Relaxed point defects in Sn5ZrZnO13 (C2/m)

Each is one defect in a periodic cell, named by the atoms that it adds and removes. Nearby atoms may have rearranged, and its site needn't be the most stable one. Unless it was free, the lattice is the bulk crystal's, which may come from another functional.

Zn in place of one O atom (O77Sn30Zn7Zr6, charge +3, atomic moments summing to 0.7 μB), loosely relaxed in r2SCAN:
120
Lattice="0 9.6417 0 -12.7446 4.8209 0.1608 3.8573 4.8209 12.2535" pbc="T T T"
O -8.612 9.64 0.285
O -8.964 6.446 0.435
O -8.965 12.834 0.437
Zn -5.626 9.636 0.572
O -1.955 9.641 0.759
O -1.824 3.168 0.966
O -1.823 6.472 0.966
Zn -8.429 4.819 1.222
O -12.127 6.394 1.262
Zn -8.486 8.043 1.326
O -12.095 9.64 1.302
Zn -8.481 11.236 1.324
O -12.127 12.885 1.26
Sn -3.006 4.821 1.487
Sn -3.038 8.01 1.608
Sn -3.039 11.272 1.607
O -6.671 4.821 2.037
O -6.587 8.177 1.995
O -6.587 11.108 1.999
O -4.16 3.235 2.17
O -4.161 6.407 2.169
O -4.202 9.642 2.221
O -9.875 14.463 2.834
O -9.896 8.07 2.86
O -9.895 11.212 2.859
Zr -11.237 6.417 3.143
Sn -5.967 6.428 3.108
Zr -11.235 12.865 3.141
Sn -5.967 12.857 3.11
Zr -11.328 9.642 3.231
O -2.055 4.82 3.366
O -2.073 8.056 3.409
Sn -5.967 9.641 3.388
O -2.073 11.224 3.408
O 0.325 3.167 3.614
O 0.325 6.474 3.613
O 0.344 9.64 3.61
O -7.741 6.475 4.141
O -7.741 12.808 4.142
O -5.348 4.822 4.305
O -5.303 7.98 4.337
O -7.759 9.642 4.304
O -5.303 11.304 4.337
Sn -1.506 3.214 4.559
Sn -1.505 6.426 4.56
Sn -1.467 9.641 4.602
Sn -8.845 14.462 4.773
Sn -8.935 8.028 4.854
Sn -8.935 11.255 4.853
O -10.168 6.401 5.034
O -10.168 12.882 5.033
O -10.214 9.642 5.081
O -3.243 6.414 5.619
O -3.274 9.641 5.555
O -3.244 12.868 5.618
O -0.793 4.82 5.683
O -0.846 8.023 5.739
O -0.845 11.26 5.737
Sn -4.467 4.821 6.142
Sn -4.414 8.029 6.176
Sn -4.414 11.254 6.177
O -7.994 14.463 6.616
O -8.121 8.016 6.716
O -5.637 9.642 6.662
O -8.122 11.267 6.716
O -5.588 6.437 6.78
O -5.589 12.847 6.778
O 1.264 6.433 7.298
O 1.264 12.849 7.297
O 1.232 9.641 7.382
Sn -0.011 4.821 7.563
Sn -0.042 8.028 7.612
Sn -0.043 11.255 7.61
Sn -7.31 9.642 7.794
Sn -7.351 12.876 7.81
Sn -7.351 16.049 7.81
O -3.588 8.079 8.032
O -3.587 11.206 8.034
O -3.56 14.463 8.052
O -1.166 6.389 8.239
O -1.189 9.641 8.215
O -1.164 12.894 8.237
O -9.136 9.642 8.734
O -9.203 12.962 8.759
O -9.203 15.963 8.76
Zr 2.501 6.464 9.024
O -6.784 8.025 8.957
O -6.785 11.259 8.958
Zr 2.501 12.821 9.024
O -6.745 14.462 8.952
Sn -3.018 6.477 9.147
Sn -3.016 12.808 9.15
Sn -2.951 9.643 9.29
Zr 2.267 9.641 9.275
O 1.126 4.821 9.455
O 0.991 7.956 9.554
O 0.992 11.326 9.552
O -4.754 9.641 10.241
O -4.754 12.849 10.203
O -4.752 16.072 10.203
O -2.257 7.998 10.307
O -2.254 11.285 10.308
Sn -5.905 8.028 10.86
Sn -5.906 11.252 10.86
Sn -5.878 14.461 10.853
O 3.115 6.429 11.031
O 3.115 12.851 11.031
Zn -0.494 7.976 11.127
O 3.116 9.639 11.141
Zn -0.491 11.312 11.125
Zn 0.591 14.464 11.247
O -7.158 9.64 11.306
O -7.141 12.875 11.366
O -7.141 16.047 11.364
O 0.002 9.644 11.926
O -0.364 13.011 12.129
O -0.366 15.916 12.129
Sn 3.833 8.024 12.222
Sn 3.833 11.255 12.221
Sn -8.907 9.641 12.317

Zn in place of one Sn atom (O78Sn29Zn7Zr6, charge -2), loosely relaxed in r2SCAN:
120
Lattice="0 9.6417 0 -12.7446 4.8209 0.1608 3.8573 4.8209 12.2535" pbc="T T T"
Sn -0.001 0.002 -0.001
Sn -0.001 3.211 -0.001
Sn -0.001 6.427 0
O -8.916 6.425 0.428
O -8.942 9.637 0.441
O -8.942 12.853 0.441
O -1.735 3.212 1.053
O -1.735 6.428 1.053
O -1.735 9.644 1.053
Zn -8.414 4.816 1.297
O -12.042 6.427 1.308
Zn -8.415 8.032 1.298
O -12.041 9.641 1.301
Zn -8.418 11.245 1.294
O -12.041 12.855 1.301
Sn -2.991 4.821 1.54
Sn -2.99 8.035 1.54
Sn -2.998 11.249 1.549
O -6.669 4.805 2.125
O -6.67 8.049 2.126
O -6.678 11.248 2.097
O -4.133 3.222 2.162
O -4.143 6.428 2.155
O -4.133 9.633 2.162
O -9.894 8.026 2.896
O -9.883 11.248 2.897
O -9.894 14.47 2.895
Zr -11.297 6.427 3.244
Sn -5.933 6.427 3.173
Zr -11.265 9.64 3.224
Sn -5.912 9.666 3.217
Sn -5.912 12.831 3.217
Zr -11.265 12.855 3.223
O -2.071 4.832 3.409
O -2.071 8.022 3.409
O -2.057 11.248 3.405
O 0.312 3.225 3.634
O 0.324 6.427 3.621
O 0.312 9.628 3.633
O -7.72 6.427 4.248
O -5.285 4.836 4.331
O -5.285 8.019 4.331
O -7.725 9.636 4.255
O -5.277 11.248 4.32
O -7.725 12.861 4.254
Sn -1.558 3.215 4.6
Sn -1.53 6.427 4.589
Sn -1.558 9.639 4.6
Sn -8.875 8.032 4.835
Sn -8.865 11.248 4.841
Sn -8.875 14.464 4.835
O -10.176 6.427 5.079
O -10.172 9.642 5.077
O -10.172 12.854 5.077
O -3.259 6.428 5.649
O -3.234 9.602 5.648
O -3.233 12.896 5.648
O -0.763 4.834 5.695
O -0.763 8.02 5.695
O -0.76 11.248 5.687
Sn -4.444 8.076 6.206
Zn -4.442 11.25 6.207
Sn -4.444 14.421 6.207
O -8.126 8.021 6.718
O -8.13 11.249 6.727
O -8.126 14.477 6.718
O -5.631 6.428 6.765
O -5.656 9.601 6.766
O -5.656 12.896 6.766
O 1.287 6.428 7.334
O 1.283 9.642 7.336
O 1.283 12.855 7.336
Sn -0.014 4.823 7.579
Sn -0.014 8.033 7.579
Sn -0.024 11.249 7.573
Sn -7.331 9.64 7.814
Sn -7.331 12.858 7.814
Sn -7.36 16.07 7.824
O -3.604 8.02 8.082
O -3.612 11.249 8.092
O -3.604 14.478 8.083
O -1.169 6.428 8.165
O -1.164 9.636 8.16
O -1.164 12.861 8.159
O -9.202 9.629 8.78
O -9.202 12.87 8.78
O -9.214 16.07 8.792
O -6.819 8.023 9.005
O -6.833 11.249 9.009
O -6.819 14.475 9.005
Sn -2.956 6.428 9.24
Zr 2.409 6.428 9.168
Zr 2.375 9.642 9.191
Sn -2.977 9.666 9.197
Sn -2.977 12.831 9.197
Zr 2.376 12.856 9.19
O 1.005 4.829 9.517
O 1.005 8.026 9.518
O 0.993 11.249 9.517
O -2.22 8.05 10.289
O -4.756 9.633 10.25
O -2.212 11.249 10.317
O -4.756 12.863 10.251
O -2.219 14.447 10.288
O -4.746 16.069 10.258
Sn -5.899 8.034 10.873
Sn -5.891 11.248 10.864
Sn -5.899 14.462 10.873
O 3.153 6.428 11.105
Zn -0.474 8.038 11.117
O 3.152 9.642 11.113
Zn -0.471 11.252 11.12
O 3.152 12.856 11.112
Zn -0.474 14.464 11.116
O -7.154 9.643 11.361
O -7.154 12.853 11.361
O -7.153 16.069 11.361
O 0.027 6.43 11.985
O 0.054 9.643 11.972
O 0.054 12.859 11.972

Zn in place of one Sn atom (O78Sn29Zn7Zr6, charge -1, atomic moments summing to 0.9 μB), loosely relaxed in r2SCAN:
120
Lattice="0 9.6417 0 -12.7446 4.8209 0.1608 3.8573 4.8209 12.2535" pbc="T T T"
Sn -0.001 3.214 -0.001
Sn -0.001 6.427 -0.001
Sn -0.001 9.641 -0.001
O -8.901 6.427 0.422
O -8.917 9.646 0.441
O -8.923 12.85 0.442
O -1.745 3.215 1.048
O -1.745 9.64 1.048
O -1.741 6.427 1.054
Zn -8.428 4.821 1.307
O -12.046 6.427 1.307
Zn -8.428 8.032 1.306
O -12.039 9.642 1.301
Zn -8.417 11.249 1.312
O -12.04 12.854 1.301
Sn -2.996 4.822 1.539
Sn -2.997 8.032 1.538
Sn -2.997 11.248 1.547
O -6.673 4.808 2.124
O -6.673 8.046 2.125
O -6.667 11.247 2.143
O -4.141 3.218 2.172
O -4.15 6.427 2.157
O -4.14 9.637 2.172
O -9.892 8.026 2.896
O -9.876 11.248 2.896
O -9.892 14.471 2.896
Zr -11.297 6.426 3.246
Sn -5.938 6.427 3.171
Zr -11.263 9.64 3.223
Sn -5.913 9.636 3.221
Zr -11.263 12.856 3.223
Sn -5.913 12.859 3.221
O -2.087 4.827 3.415
O -2.088 8.027 3.415
O -2.069 11.248 3.407
O 0.311 3.227 3.633
O 0.324 6.427 3.626
O 0.31 9.627 3.632
O -5.283 4.839 4.339
O -7.717 6.427 4.25
O -5.284 8.015 4.339
O -7.714 9.639 4.26
O -7.714 12.858 4.26
O -5.281 11.248 4.354
Sn -1.556 3.212 4.596
Sn -1.532 6.427 4.586
Sn -1.556 9.642 4.596
Sn -8.874 8.034 4.836
Sn -8.867 11.248 4.845
Sn -8.874 14.462 4.836
O -10.171 6.427 5.081
O -10.167 9.641 5.077
O -10.168 12.855 5.078
O -3.26 6.427 5.649
O -3.25 9.625 5.646
O -3.251 12.871 5.646
O -0.785 4.828 5.7
O -0.784 8.025 5.7
O -0.769 11.248 5.687
Sn -4.444 8.07 6.207
Zn -4.444 11.249 6.207
Sn -4.444 14.427 6.207
O -8.104 8.027 6.714
O -8.121 11.249 6.727
O -8.105 14.472 6.714
O -5.629 6.428 6.765
O -5.638 9.626 6.768
O -5.638 12.872 6.768
O 1.283 6.428 7.332
O 1.278 9.642 7.336
O 1.278 12.856 7.336
Sn -0.015 4.822 7.578
Sn -0.015 8.034 7.578
Sn -0.022 11.248 7.569
Sn -7.333 9.643 7.818
Sn -7.333 12.855 7.818
Sn -7.358 16.07 7.828
O -3.606 8.017 8.075
O -3.607 11.249 8.06
O -3.605 14.482 8.075
O -1.172 6.428 8.163
O -1.175 9.639 8.154
O -1.175 12.858 8.153
O -9.2 9.628 8.78
O -9.2 12.871 8.781
O -9.213 16.07 8.788
O -6.802 8.028 8.998
O -6.82 11.249 9.007
O -6.801 14.47 8.999
Sn -2.951 6.428 9.243
Zr 2.408 6.429 9.167
Sn -2.975 9.638 9.193
Zr 2.374 9.641 9.191
Sn -2.976 12.86 9.192
Zr 2.374 12.857 9.191
O 1.003 4.83 9.517
O 1.002 8.026 9.517
O 0.986 11.249 9.517
O -4.748 9.637 10.242
O -4.749 12.86 10.241
O -2.216 8.047 10.289
O -2.222 11.25 10.271
O -2.216 14.451 10.289
O -4.739 16.07 10.257
Sn -5.893 8.033 10.874
Sn -5.892 11.248 10.867
Sn -5.892 14.465 10.875
O 3.157 6.428 11.106
Zn -0.461 8.034 11.107
O 3.151 9.643 11.112
Zn -0.472 11.248 11.101
O 3.15 12.855 11.112
Zn -0.461 14.464 11.107
O -7.144 9.64 11.365
O -7.143 12.857 11.366
O -7.148 16.069 11.36
O 0.012 6.428 11.992
O 0.034 9.646 11.972
O 0.028 12.85 11.973

Zr in place of one O atom (O77Sn30Zn6Zr7, charge +2), loosely relaxed in r2SCAN:
120
Lattice="0 9.6417 0 -12.7446 4.8209 0.1608 3.8573 4.8209 12.2535" pbc="T T T"
Sn -0.004 9.642 0.05
O -8.933 6.437 0.446
O -8.934 12.844 0.446
O -9.139 9.641 0.577
O -1.769 3.195 1.046
O -1.77 6.452 1.045
O -1.75 9.644 1.083
O -12.094 9.644 1.23
Zn -8.444 4.819 1.292
O -12.041 6.454 1.339
Zn -8.369 8.035 1.259
Zn -8.368 11.246 1.258
O -12.042 12.83 1.339
Sn -3.049 4.823 1.421
Sn -3.026 8.049 1.504
Sn -3.022 11.24 1.509
O -4.164 3.208 2.123
O -6.674 4.821 2.075
O -4.165 6.438 2.121
O -6.669 8.071 2.151
O -4.139 9.644 2.198
O -6.669 11.213 2.15
O -9.774 8.028 2.94
Zr -11.077 9.641 2.921
O -9.776 11.256 2.94
O -9.871 14.462 2.913
Sn -5.93 6.427 3.12
Sn -5.929 12.856 3.12
O -2.161 4.827 3.249
Zr -11.25 6.426 3.239
Sn -5.89 9.642 3.234
Zr -11.246 12.858 3.238
O -2.115 8.052 3.407
O -2.109 11.245 3.412
O 0.447 3.32 3.605
O 0.44 6.321 3.608
O 0.338 9.64 3.64
O -5.267 4.821 4.279
O -7.645 6.392 4.277
O -7.685 9.642 4.316
O -7.646 12.892 4.276
Sn -1.503 3.253 4.382
Sn -1.512 6.403 4.366
O -5.23 7.995 4.366
O -5.234 11.287 4.366
Sn -1.514 9.645 4.596
Sn -8.778 7.989 4.84
Sn -8.776 11.295 4.84
Sn -8.854 14.463 4.859
O -10.127 6.439 5.081
O -10.126 12.845 5.081
O -10.142 9.643 5.168
O -0.798 7.976 5.654
O -3.242 9.642 5.685
O -0.791 11.297 5.658
O -3.196 6.273 5.789
O -3.216 13 5.797
Sn -4.439 8.026 6.248
Sn -4.444 11.257 6.25
Sn -4.729 14.459 6.192
Sn 1.052 4.828 6.343
O -8.093 8.03 6.735
O -8.094 11.254 6.735
O -8.078 14.463 6.739
O -5.699 6.463 6.803
O -5.639 9.64 6.777
O -5.707 12.817 6.805
Zr -1.775 4.81 6.98
O 1.481 6.599 7.305
O 1.24 9.638 7.325
O 1.474 12.692 7.301
Sn -0.033 8.018 7.554
Sn -0.029 11.259 7.552
Sn -7.387 9.642 7.863
Sn -7.447 12.851 7.917
Sn -7.446 16.075 7.915
O -1.304 6.45 8.071
O -3.665 8.014 8.125
O -1.235 9.64 8.109
O -3.668 11.266 8.129
O -1.305 12.825 8.074
O -3.598 14.461 8.064
O -9.279 9.643 8.726
O -9.234 12.882 8.891
O -9.236 16.044 8.887
O -6.805 8.043 9.011
O -6.805 11.24 9.013
O -6.754 14.464 8.993
Sn -2.978 9.64 9.243
Zr 2.317 9.641 9.195
Zr 2.28 6.392 9.266
Zr 2.28 12.894 9.261
Sn -3.014 6.477 9.375
Sn -3.016 12.802 9.379
O 0.895 8.007 9.489
O 0.897 11.277 9.484
O 1.065 4.821 9.651
O -4.769 9.641 10.257
O -4.784 12.882 10.332
O -2.247 14.46 10.3
O -4.782 16.042 10.329
O -2.251 8.062 10.35
O -2.25 11.217 10.352
Sn -5.931 8.046 10.901
Sn -5.932 11.237 10.902
Sn -5.983 14.463 10.934
Zn -0.433 14.463 11.036
O 3.15 6.402 11.143
Zn -0.467 8.009 11.092
O 3.065 9.643 11.128
Zn -0.463 11.273 11.087
O 3.15 12.885 11.139
O -7.201 12.844 11.346
O -7.201 16.082 11.345
O -7.166 9.641 11.393
O 0.019 9.642 11.883
O -0.012 6.411 11.969
O -0.013 12.871 11.965
Sn 3.797 8.017 12.218
Sn 3.796 11.269 12.217

Zr in place of one O atom (O77Sn30Zn6Zr7, charge +4), loosely relaxed in r2SCAN:
120
Lattice="0 9.6417 0 -12.7446 4.8209 0.1608 3.8573 4.8209 12.2535" pbc="T T T"
O -8.181 9.64 0.235
O -8.9 6.457 0.422
Zr -5.96 9.641 0.446
O -8.91 12.825 0.429
O -2.037 9.642 0.686
O -1.852 3.145 0.926
O -1.853 6.496 0.925
Zn -8.39 4.82 1.204
O -12.147 6.385 1.259
O -12.146 9.641 1.345
O -12.148 12.896 1.256
Zn -8.562 8.036 1.381
Zn -8.551 11.247 1.384
Sn -2.993 4.82 1.481
Sn -3.059 8.011 1.599
Sn -3.059 11.272 1.599
O -6.558 8.214 1.972
O -6.558 11.074 1.969
O -6.649 4.82 2.058
O -4.175 6.411 2.149
O -4.311 9.642 2.122
O -4.172 3.231 2.153
O -9.921 8.1 2.846
O -9.92 11.181 2.845
O -9.87 14.464 2.815
Zr -11.242 6.408 3.13
Sn -5.942 6.411 3.148
Zr -11.237 12.874 3.124
Sn -5.941 12.873 3.149
O -2.039 4.821 3.338
Zr -11.404 9.643 3.286
O -2.106 8.078 3.393
O -2.102 11.205 3.391
Sn -5.919 9.64 3.501
O 0.305 3.132 3.606
O 0.305 6.511 3.604
O 0.341 9.639 3.594
O -7.749 6.496 4.096
O -7.749 12.787 4.096
O -7.774 9.643 4.249
O -5.337 4.822 4.332
O -5.272 7.963 4.361
O -5.273 11.318 4.359
Sn -1.523 3.208 4.556
Sn -1.522 6.434 4.555
Sn -1.469 9.641 4.603
Sn -8.841 14.462 4.751
Sn -8.945 8.033 4.856
Sn -8.946 11.252 4.857
O -10.163 6.401 5.014
O -10.162 12.882 5.012
O -10.221 9.642 5.086
O -0.753 4.821 5.633
O -3.252 6.412 5.592
O -3.275 9.642 5.578
O -3.253 12.871 5.591
O -0.847 8.026 5.719
O -0.845 11.258 5.717
Sn -4.46 4.821 6.183
Sn -4.377 8.015 6.25
Sn -4.378 11.268 6.249
O -7.991 14.463 6.589
O -8.109 8.028 6.701
O -5.616 9.642 6.686
O -8.109 11.256 6.702
O -5.613 6.447 6.754
O -5.613 12.837 6.753
O 1.29 6.438 7.286
O 1.289 12.845 7.285
O 1.235 9.642 7.381
Sn 0.009 4.821 7.529
Sn -0.043 8.029 7.597
Sn -0.045 11.255 7.596
Sn -7.305 9.642 7.809
Sn -7.356 12.876 7.797
Sn -7.357 16.05 7.797
O -3.582 14.463 8.026
O -3.55 8.012 8.094
O -3.55 11.272 8.093
O -1.142 6.391 8.187
O -1.185 9.641 8.207
O -1.142 12.893 8.186
O -9.14 9.641 8.724
O -9.208 12.969 8.742
O -9.208 15.957 8.745
O -6.768 14.463 8.948
Zr 2.506 6.466 9.012
O -6.817 8.016 8.977
O -6.819 11.268 8.978
Zr 2.505 12.819 9.012
Sn -2.924 6.378 9.266
Sn -2.95 9.643 9.283
Zr 2.267 9.641 9.271
Sn -2.925 12.905 9.265
O 1.132 4.821 9.464
O 0.993 7.95 9.562
O 0.993 11.332 9.561
O -4.76 9.641 10.229
O -4.769 12.844 10.2
O -4.768 16.08 10.201
O -2.25 8.018 10.344
O -2.247 11.267 10.343
Sn -5.835 14.462 10.804
Sn -5.893 8.03 10.861
Sn -5.892 11.252 10.859
O 3.152 6.444 11.019
O 3.152 12.838 11.02
Zn -0.486 8.006 11.098
O 3.143 9.64 11.135
Zn -0.485 11.281 11.098
Zn 0.516 14.466 11.216
O -7.13 9.642 11.339
O -7.058 12.917 11.477
O -7.06 16.007 11.473
O 0.027 9.643 11.928
O -0.518 13.042 12.137
O -0.517 15.887 12.139
Sn 3.844 8.03 12.226
Sn 3.843 11.25 12.225
Sn -8.911 9.642 12.291

Zr in place of one O atom (O77Sn30Zn6Zr7, charge +6), loosely relaxed in r2SCAN:
120
Lattice="0 9.6417 0 -12.7446 4.8209 0.1608 3.8573 4.8209 12.2535" pbc="T T T"
O -8.128 9.639 0.211
O -8.852 6.467 0.413
O -8.852 12.812 0.414
Zr -5.953 9.641 0.587
O -2.045 9.642 0.716
O -1.862 3.148 0.927
O -1.862 6.495 0.927
Zn -8.462 4.82 1.246
O -12.137 6.392 1.279
O -12.137 12.891 1.279
Zn -8.583 8.041 1.393
O -12.128 9.641 1.352
Zn -8.583 11.237 1.393
Sn -3.008 4.822 1.474
Sn -3.059 8.009 1.626
Sn -3.058 11.276 1.626
O -6.681 4.821 2.042
O -6.578 8.216 2.016
O -6.578 11.067 2.013
O -4.196 3.23 2.134
O -4.196 6.413 2.134
O -4.317 9.642 2.173
O -9.889 14.462 2.833
O -9.922 8.094 2.861
O -9.922 11.189 2.861
Sn -5.972 6.398 3.123
Sn -5.972 12.887 3.124
Zr -11.26 6.41 3.171
Zr -11.259 12.872 3.171
Zr -11.392 9.641 3.299
O -2.082 4.821 3.372
O -2.116 8.064 3.424
O -2.116 11.219 3.424
O 0.297 3.146 3.642
O 0.297 6.494 3.642
Sn -5.933 9.64 3.56
O 0.322 9.641 3.63
O -7.752 6.49 4.12
O -7.753 12.793 4.119
O -5.342 4.822 4.324
O -5.289 7.927 4.337
O -7.787 9.642 4.273
O -5.29 11.355 4.336
Sn -1.532 3.213 4.581
Sn -1.531 6.429 4.581
Sn -1.481 9.641 4.628
Sn -8.848 14.462 4.776
Sn -8.952 8.028 4.882
Sn -8.952 11.256 4.882
O -10.169 6.399 5.041
O -10.17 12.884 5.042
O -10.222 9.642 5.108
O -3.331 9.641 5.502
O -0.799 4.821 5.688
O -3.245 6.404 5.683
O -3.246 12.879 5.682
O -0.888 8.025 5.771
O -0.886 11.258 5.77
Sn -4.483 4.82 6.167
Sn -4.431 8.03 6.177
Sn -4.432 11.252 6.176
O -5.689 9.641 6.589
O -7.969 14.463 6.61
O -8.103 8.017 6.727
O -8.103 11.266 6.726
O -5.563 6.432 6.842
O -5.564 12.85 6.841
O 1.249 6.436 7.318
O 1.249 12.848 7.318
O 1.232 9.641 7.405
Sn -0.006 4.821 7.56
Sn -0.037 8.033 7.624
Sn -0.037 11.251 7.623
Sn -7.307 9.642 7.823
Sn -7.366 12.877 7.821
Sn -7.365 16.049 7.822
O -3.616 8.176 8.008
O -3.616 11.106 8.008
O -3.53 14.462 8.138
O -1.179 6.376 8.274
O -1.181 9.642 8.267
O -1.179 12.907 8.273
O -9.139 9.642 8.743
O -9.211 12.967 8.773
O -9.211 15.959 8.773
Zr 2.506 6.464 9.042
Sn -3.057 6.576 9.016
O -6.776 8.015 8.99
O -6.776 11.269 8.99
Sn -3.057 12.707 9.015
Zr 2.507 12.821 9.042
O -6.747 14.463 8.969
Sn -2.929 9.641 9.343
Zr 2.263 9.642 9.305
O 1.116 4.821 9.488
O 0.983 7.945 9.581
O 0.984 11.339 9.58
O -4.679 12.866 10.205
O -4.677 16.058 10.207
O -2.271 7.951 10.306
O -4.734 9.641 10.253
O -2.271 11.331 10.305
Sn -5.816 14.462 10.809
Sn -5.876 8.03 10.879
Sn -5.876 11.251 10.878
O 3.169 6.441 11.04
O 3.17 12.842 11.039
Zn -0.496 7.981 11.112
Zn -0.495 11.308 11.109
O 3.167 9.641 11.153
Zn 0.56 14.466 11.263
O -7.105 9.641 11.364
O -7.016 12.917 11.483
O -7.017 16.007 11.482
O -0.013 9.644 11.916
O -0.563 13.069 12.139
O -0.565 15.86 12.141
Sn -8.888 9.641 12.317
Sn -8.885 12.85 12.406
Sn -8.885 16.074 12.406

Zr in place of one O atom (O77Sn30Zn6Zr7, charge +3, atomic moments summing to 0.8 μB), loosely relaxed in r2SCAN:
120
Lattice="0 9.6417 0 -12.7446 4.8209 0.1608 3.8573 4.8209 12.2535" pbc="T T T"
Sn -0.02 9.643 0.041
O -8.944 6.436 0.451
O -8.947 12.844 0.452
O -9.17 9.64 0.602
O -1.76 3.201 1.089
O -1.761 6.445 1.09
O -1.768 9.643 1.064
Zn -8.357 8.035 1.247
O -12.114 9.644 1.23
Zn -8.357 11.246 1.246
Zn -8.424 4.819 1.277
O -12.058 6.453 1.337
O -12.059 12.831 1.336
Sn -3.029 4.822 1.463
Sn -3.037 8.05 1.494
Sn -3.034 11.237 1.497
O -6.66 4.82 2.069
O -6.662 8.069 2.149
O -6.662 11.215 2.149
O -4.136 3.216 2.162
O -4.136 6.429 2.162
O -4.149 9.644 2.187
O -9.782 8.024 2.934
Zr -11.059 9.641 2.89
O -9.784 11.259 2.935
O -9.874 14.463 2.906
Sn -5.928 6.427 3.119
Sn -5.927 12.855 3.119
Zr -11.238 6.421 3.223
Sn -5.888 9.642 3.235
Zr -11.235 12.863 3.222
O -2.11 4.824 3.353
O -2.123 8.083 3.395
O -2.118 11.213 3.4
O 0.44 3.323 3.626
O 0.435 6.319 3.629
O 0.343 9.64 3.647
O -5.248 4.821 4.27
O -7.642 6.388 4.271
O -7.689 9.642 4.306
O -7.642 12.896 4.269
Sn -1.493 3.184 4.37
Sn -1.498 6.468 4.355
O -5.22 7.994 4.369
O -5.223 11.288 4.369
Sn -1.507 9.645 4.595
Sn -8.771 7.984 4.835
Sn -8.769 11.3 4.835
Sn -8.853 14.463 4.861
O -10.123 6.441 5.079
O -10.143 9.643 5.144
O -10.122 12.843 5.078
O -0.799 7.976 5.653
O -3.228 9.642 5.694
O -0.795 11.302 5.657
O -3.12 6.256 5.78
O -3.14 13.014 5.786
Sn 1.028 4.83 6.247
Sn -4.711 14.459 6.171
Sn -4.434 8.032 6.251
Sn -4.437 11.25 6.252
O -8.08 8.029 6.727
O -8.081 11.254 6.727
O -8.054 14.463 6.73
O -5.67 6.46 6.793
O -5.631 9.64 6.782
O -5.677 12.821 6.795
Zr -1.806 4.811 7.055
O 1.418 6.547 7.278
O 1.227 9.64 7.313
O 1.409 12.747 7.275
Sn -0.045 8.022 7.562
Sn -0.041 11.257 7.561
Sn -7.384 9.642 7.862
Sn -7.434 12.851 7.909
Sn -7.433 16.075 7.908
O -1.305 6.451 8.097
O -3.66 8.005 8.128
O -1.248 9.641 8.102
O -3.663 11.275 8.132
O -1.306 12.824 8.101
O -3.623 14.462 8.066
O -9.277 9.643 8.72
O -9.243 12.874 8.855
O -9.245 16.054 8.851
O -6.8 8.039 9.007
O -6.801 11.244 9.009
O -6.758 14.464 8.996
Sn -2.989 9.64 9.248
Zr 2.33 9.642 9.177
Zr 2.278 12.9 9.247
Zr 2.278 6.387 9.252
Sn -3.027 6.488 9.409
Sn -3.03 12.791 9.413
O 0.898 8.006 9.472
O 0.899 11.279 9.469
O 1.07 4.822 9.665
O -4.779 9.641 10.26
O -2.245 14.46 10.289
O -2.249 8.074 10.362
O -2.25 11.205 10.364
O -4.794 12.886 10.354
O -4.791 16.039 10.352
Sn -5.945 8.047 10.906
Sn -5.946 11.236 10.907
Sn -6.003 14.463 10.948
Zn -0.426 14.461 11.039
O 3.128 6.408 11.136
Zn -0.458 8.029 11.093
O 3.056 9.643 11.118
Zn -0.456 11.251 11.09
O 3.128 12.877 11.134
O -7.217 12.841 11.345
O -7.217 16.085 11.345
O -7.184 9.641 11.387
O 0.049 9.641 11.913
O -0.032 6.422 11.967
O -0.034 12.859 11.965
Sn 3.781 8.017 12.215
Sn 3.781 11.269 12.214
